Relaxed structures from a DFT study of one Ag atom on free-standing monolayer 1H-WSe2 with one Se vacancy in the upper face

They can include metastable forms and reference structures, such as a clean host or a free molecule. Learned potentials proposed many of the starting structures, and made any amorphous part.

A slab (AgSe53W27, net moment 1 μB), relaxed in r2SCAN+rVV10:
81
Lattice="14.8463 8.5715 0 -14.8463 8.5715 0 0 0 17" pbc="T T F"
Se 1.666 14.255 6.647
Se -0.019 17.13 6.63
Se 1.651 2.837 6.687
Se -4.954 2.861 6.712
Se -1.668 2.883 6.65
Se 4.943 2.854 6.729
Se -9.894 5.712 6.709
Se -6.602 5.72 6.718
Se -3.309 5.725 6.711
Se 0 5.722 6.707
Se 3.301 5.702 6.723
Se 6.599 5.711 6.73
Se 9.903 5.717 6.718
Se -11.568 8.584 6.692
Se -8.261 8.579 6.724
Se -4.957 8.579 6.727
Se -1.654 8.576 6.715
Se 1.654 8.567 6.715
Se 4.954 8.562 6.728
Se 8.252 8.572 6.719
Se 11.547 8.583 6.677
Se -6.603 11.431 6.729
Se -3.3 11.43 6.716
Se 0.001 11.422 6.708
Se 3.305 11.415 6.711
Se 6.601 11.424 6.718
Se -1.648 14.275 6.67
W 1.573 0.92 8.324
W -1.613 1.004 8.289
W -0.014 3.791 8.347
W 0.052 15.231 8.282
W 3.271 15.236 8.349
W -6.6 3.814 8.382
W -3.291 3.812 8.367
W 3.282 3.792 8.386
W 6.594 3.808 8.397
W -8.255 6.67 8.383
W -4.953 6.67 8.386
W -1.654 6.668 8.375
W 1.65 6.662 8.38
W 4.947 6.657 8.394
W 8.256 6.67 8.388
W -9.923 9.52 8.386
W -6.609 9.527 8.394
W -3.299 9.53 8.387
W 0.003 9.52 8.378
W 3.3 9.52 8.386
W 6.606 9.522 8.389
W 9.913 9.528 8.371
W -4.943 12.386 8.386
W -1.641 12.39 8.367
W 1.655 12.386 8.364
W 4.947 12.378 8.377
W -3.267 15.255 8.354
Se -1.624 2.836 10.027
Se 1.593 2.803 10.021
Se -4.939 2.859 10.037
Se -3.296 5.709 10.043
Se -0.004 5.695 10.028
Se 9.931 5.733 10.036
Se -11.63 8.556 10.018
Se -1.647 8.57 10.046
Se 1.648 8.567 10.048
Se 11.631 8.593 10.002
Se -3.284 11.444 10.047
Se 0.005 11.435 10.034
Se 3.294 11.434 10.042
Se 6.598 11.432 10.048
Se -1.593 14.341 10.002
Se 1.637 14.317 10.024
Se 4.926 14.293 10.03
Se 4.933 2.849 10.056
Se -6.604 5.717 10.05
Se 3.286 5.699 10.052
Se 6.605 5.715 10.059
Se -8.271 8.57 10.054
Se -4.951 8.576 10.053
Se 4.952 8.569 10.054
Se 8.271 8.576 10.05
Se -6.595 11.434 10.058
Ag -0.037 17.117 10.37

A slab (AgSe53W27, net moment 1 μB), relaxed in r2SCAN+rVV10:
81
Lattice="14.8463 8.5715 0 -14.8463 8.5715 0 0 0 17" pbc="T T F"
Se -0.001 0.003 6.63
Se -1.667 14.281 6.649
Se 1.664 14.282 6.649
Se -4.947 2.88 6.723
Se -1.66 2.884 6.67
Se 1.658 2.885 6.669
Se 4.945 2.88 6.723
Se -9.899 5.74 6.714
Se -6.603 5.738 6.725
Se -3.307 5.737 6.718
Se -0.001 5.749 6.705
Se 3.305 5.737 6.718
Se 6.6 5.738 6.725
Se 9.897 5.74 6.714
Se -11.569 8.61 6.692
Se -8.262 8.599 6.724
Se -4.961 8.593 6.727
Se -1.657 8.595 6.712
Se 1.655 8.595 6.712
Se 4.959 8.593 6.727
Se 8.26 8.599 6.724
Se 11.567 8.61 6.692
Se -3.308 11.443 6.71
Se -0.001 11.442 6.702
Se 3.306 11.444 6.71
Se -6.606 11.45 6.724
Se 6.604 11.45 6.725
W -1.573 1 8.313
W 1.571 1.001 8.312
W -0.001 3.819 8.348
W -0.002 15.232 8.267
W -6.596 3.834 8.391
W -3.285 3.825 8.379
W 3.284 3.825 8.378
W 6.594 3.834 8.391
W -11.582 6.695 8.35
W -8.257 6.693 8.387
W -4.952 6.687 8.391
W -1.653 6.69 8.377
W 1.651 6.69 8.377
W 4.95 6.687 8.391
W 8.255 6.693 8.387
W 11.58 6.694 8.35
W -9.922 9.548 8.381
W -6.612 9.547 8.393
W -3.303 9.548 8.384
W -0.001 9.543 8.374
W 3.3 9.548 8.384
W 6.61 9.547 8.393
W 9.92 9.548 8.382
W -4.947 12.405 8.381
W -1.65 12.408 8.359
W 1.648 12.408 8.359
W 4.945 12.405 8.381
Se -4.935 2.877 10.049
Se -1.604 2.852 10.031
Se 1.602 2.853 10.031
Se 4.933 2.877 10.049
Se -3.292 5.729 10.048
Se -0.001 5.724 10.028
Se 3.291 5.729 10.048
Se -9.929 5.751 10.033
Se 9.927 5.75 10.032
Se -11.643 8.6 10.006
Se -1.649 8.593 10.045
Se 1.647 8.593 10.045
Se 11.641 8.599 10.006
Se -3.29 11.462 10.042
Se -0.001 11.457 10.028
Se 3.287 11.462 10.042
Se -1.613 14.346 10.01
Se 1.61 14.347 10.009
Se -6.606 5.739 10.056
Se 6.604 5.739 10.056
Se -8.275 8.596 10.054
Se -4.953 8.596 10.053
Se 4.951 8.596 10.053
Se 8.273 8.596 10.054
Se -6.598 11.457 10.053
Se 6.596 11.457 10.053
Ag -0.001 17.124 10.37

A slab (AgSe53W27, net moment 1 μB), relaxed in r2SCAN+rVV10:
81
Lattice="14.8463 8.5715 0 -14.8463 8.5715 0 0 0 17" pbc="T T F"
Ag -0.002 15.075 5.743
Se -0.001 0.001 7.673
Se -1.651 14.269 7.843
Se 1.649 14.269 7.843
Se -1.665 2.839 7.857
Se 1.663 2.839 7.857
Se -4.956 2.861 7.914
Se 4.954 2.861 7.914
Se -9.893 5.721 7.903
Se -6.598 5.717 7.927
Se -3.304 5.708 7.919
Se -0.001 5.717 7.898
Se 3.302 5.708 7.919
Se 6.596 5.717 7.927
Se 9.891 5.721 7.903
Se -11.563 8.603 7.864
Se -8.251 8.578 7.918
Se -4.953 8.569 7.933
Se -1.654 8.567 7.922
Se 1.652 8.567 7.922
Se 4.951 8.569 7.933
Se 8.249 8.578 7.919
Se 11.561 8.603 7.864
Se -6.599 11.43 7.926
Se -3.303 11.423 7.913
Se -0.001 11.413 7.897
Se 3.301 11.423 7.913
Se 6.597 11.429 7.926
W -0.001 15.34 9.434
W -1.523 0.901 9.459
W 1.521 0.901 9.458
W -0.001 3.773 9.524
W -11.583 6.695 9.524
W 11.581 6.695 9.524
W -6.598 3.811 9.589
W -3.289 3.786 9.568
W 3.286 3.786 9.568
W 6.596 3.811 9.589
W -8.258 6.674 9.582
W -4.946 6.66 9.594
W -1.648 6.653 9.579
W 1.646 6.653 9.579
W 4.944 6.66 9.594
W 8.255 6.674 9.583
W -9.92 9.529 9.568
W -6.606 9.525 9.594
W -3.298 9.527 9.59
W -0.001 9.524 9.581
W 3.296 9.527 9.59
W 6.604 9.525 9.594
W 9.918 9.529 9.568
W -4.94 12.392 9.577
W -1.634 12.393 9.556
W 1.632 12.393 9.556
W 4.937 12.393 9.577
Se -4.932 2.848 11.244
Se -1.59 2.752 11.184
Se 1.588 2.752 11.183
Se 4.93 2.847 11.244
Se -9.947 5.746 11.221
Se -3.285 5.685 11.246
Se -0.001 5.664 11.223
Se 3.283 5.685 11.247
Se 9.945 5.745 11.221
Se -11.676 8.582 11.176
Se -8.28 8.576 11.249
Se -1.646 8.563 11.248
Se 1.644 8.563 11.248
Se 8.278 8.576 11.249
Se 11.674 8.582 11.176
Se -0.001 11.448 11.236
Se -3.279 11.456 11.24
Se 3.277 11.456 11.24
Se -1.582 14.381 11.168
Se 1.58 14.381 11.168
Se -6.608 5.717 11.254
Se 6.606 5.717 11.254
Se -4.949 8.572 11.257
Se 4.947 8.572 11.257
Se -6.59 11.439 11.251
Se 6.588 11.439 11.251

A slab (AgSe53W27, net moment 1 μB), relaxed in r2SCAN+rVV10:
81
Lattice="14.8463 8.5715 0 -14.8463 8.5715 0 0 0 17" pbc="T T F"
Ag 0 2.051 5.714
Se -0.001 17.14 7.697
Se -1.665 2.836 7.883
Se 1.662 2.836 7.883
Se 4.954 2.859 7.94
Se -3.308 5.711 7.944
Se -0.001 5.719 7.92
Se 3.306 5.712 7.944
Se -11.565 8.585 7.883
Se -8.257 8.574 7.948
Se 8.255 8.574 7.948
Se 11.562 8.584 7.883
Se -3.297 11.425 7.946
Se -0.001 11.416 7.938
Se 3.295 11.425 7.946
Se 9.89 11.43 7.94
Se -4.949 14.281 7.929
Se -1.622 14.275 7.888
Se 1.621 14.275 7.888
Se 4.947 14.281 7.929
Se -6.602 5.714 7.955
Se 6.6 5.714 7.955
Se -4.955 8.57 7.961
Se -1.655 8.569 7.951
Se 1.652 8.569 7.951
Se 4.952 8.57 7.961
Se -6.599 11.425 7.954
Se 6.597 11.425 7.955
W -1.521 0.898 9.476
W 1.519 0.897 9.477
W -0.001 3.773 9.544
W 0 15.355 9.488
W -3.296 3.792 9.601
W 3.293 3.792 9.6
W -8.264 6.668 9.609
W -4.95 6.66 9.621
W -1.65 6.652 9.604
W 1.648 6.652 9.604
W 4.947 6.66 9.621
W 8.262 6.668 9.609
W -9.932 9.526 9.592
W -6.611 9.522 9.622
W -3.299 9.527 9.62
W -0.002 9.521 9.613
W 3.297 9.526 9.62
W 6.608 9.522 9.622
W 9.93 9.525 9.592
W -8.25 12.378 9.617
W -4.941 12.386 9.61
W -1.636 12.393 9.595
W 1.634 12.394 9.595
W 4.939 12.386 9.609
W 8.249 12.378 9.617
W -3.259 15.249 9.552
W 3.258 15.249 9.552
Se -1.59 2.756 11.206
Se 1.588 2.757 11.205
Se -0.001 5.661 11.246
Se -11.685 8.576 11.198
Se 11.683 8.576 11.198
Se -1.584 14.378 11.208
Se 1.583 14.378 11.208
Se 4.929 2.844 11.272
Se -6.612 5.714 11.28
Se -3.288 5.688 11.276
Se 3.286 5.688 11.275
Se 6.61 5.714 11.28
Se -8.289 8.573 11.273
Se -4.954 8.57 11.286
Se -1.648 8.558 11.277
Se 1.645 8.558 11.277
Se 4.951 8.57 11.285
Se 8.287 8.572 11.273
Se -6.594 11.434 11.281
Se -0.001 11.441 11.27
Se 6.592 11.434 11.281
Se 9.915 11.415 11.273
Se -3.283 11.45 11.275
Se 3.281 11.45 11.275
Se -4.901 14.31 11.252
Se 4.899 14.31 11.252

A slab (Se53W27), relaxed in r2SCAN+rVV10:
80
Lattice="14.8463 8.5715 0 -14.8463 8.5715 0 0 0 17" pbc="T T F"
Se -0.001 0 6.716
Se -1.661 2.832 6.89
Se 1.66 2.832 6.891
Se -4.953 2.859 6.94
Se 4.952 2.859 6.94
Se -9.897 5.714 6.929
Se -3.301 5.708 6.947
Se 0 5.716 6.929
Se 3.3 5.708 6.947
Se 9.896 5.714 6.929
Se -11.564 8.594 6.891
Se -8.253 8.576 6.947
Se 8.252 8.576 6.947
Se 11.563 8.594 6.89
Se -3.294 11.43 6.947
Se -0.001 11.425 6.94
Se 3.292 11.431 6.947
Se -1.623 14.289 6.89
Se 1.622 14.29 6.89
Se -6.599 5.716 6.953
Se 6.597 5.716 6.953
Se -4.949 8.571 6.961
Se -1.652 8.571 6.953
Se 1.651 8.571 6.953
Se 4.948 8.572 6.961
Se -6.598 11.428 6.953
Se 6.596 11.428 6.953
W -1.533 0.884 8.489
W 1.531 0.884 8.489
W -0.001 15.374 8.489
W -6.596 3.808 8.615
W -3.288 3.785 8.596
W 0 3.77 8.555
W 3.287 3.785 8.596
W 6.596 3.808 8.615
W -11.582 6.687 8.555
W -8.261 6.671 8.609
W -4.946 6.66 8.621
W -1.648 6.654 8.609
W 1.646 6.654 8.609
W 4.944 6.66 8.621
W 8.26 6.671 8.609
W 11.581 6.687 8.555
W -9.925 9.526 8.596
W -6.607 9.524 8.621
W -3.296 9.531 8.62
W -0.001 9.527 8.615
W 3.295 9.531 8.62
W 6.605 9.524 8.62
W 9.924 9.526 8.596
W -4.94 12.39 8.609
W -1.635 12.404 8.596
W 1.633 12.404 8.596
W 4.939 12.39 8.609
Se -1.592 2.749 10.209
Se 1.59 2.749 10.209
Se -11.671 8.575 10.209
Se 11.669 8.575 10.209
Se -1.586 14.39 10.209
Se 1.584 14.39 10.208
Se -4.931 2.847 10.271
Se 4.93 2.847 10.272
Se -9.942 5.74 10.253
Se -6.608 5.715 10.279
Se -3.285 5.685 10.274
Se -0.001 5.663 10.253
Se 3.284 5.685 10.274
Se 6.607 5.716 10.279
Se 9.941 5.74 10.252
Se -8.281 8.574 10.274
Se -4.949 8.572 10.284
Se -1.646 8.563 10.279
Se 1.645 8.563 10.279
Se 4.948 8.572 10.284
Se 8.28 8.574 10.274
Se -6.593 11.436 10.279
Se 6.592 11.436 10.279
Se -3.281 11.456 10.274
Se -0.001 11.45 10.271
Se 3.28 11.456 10.274
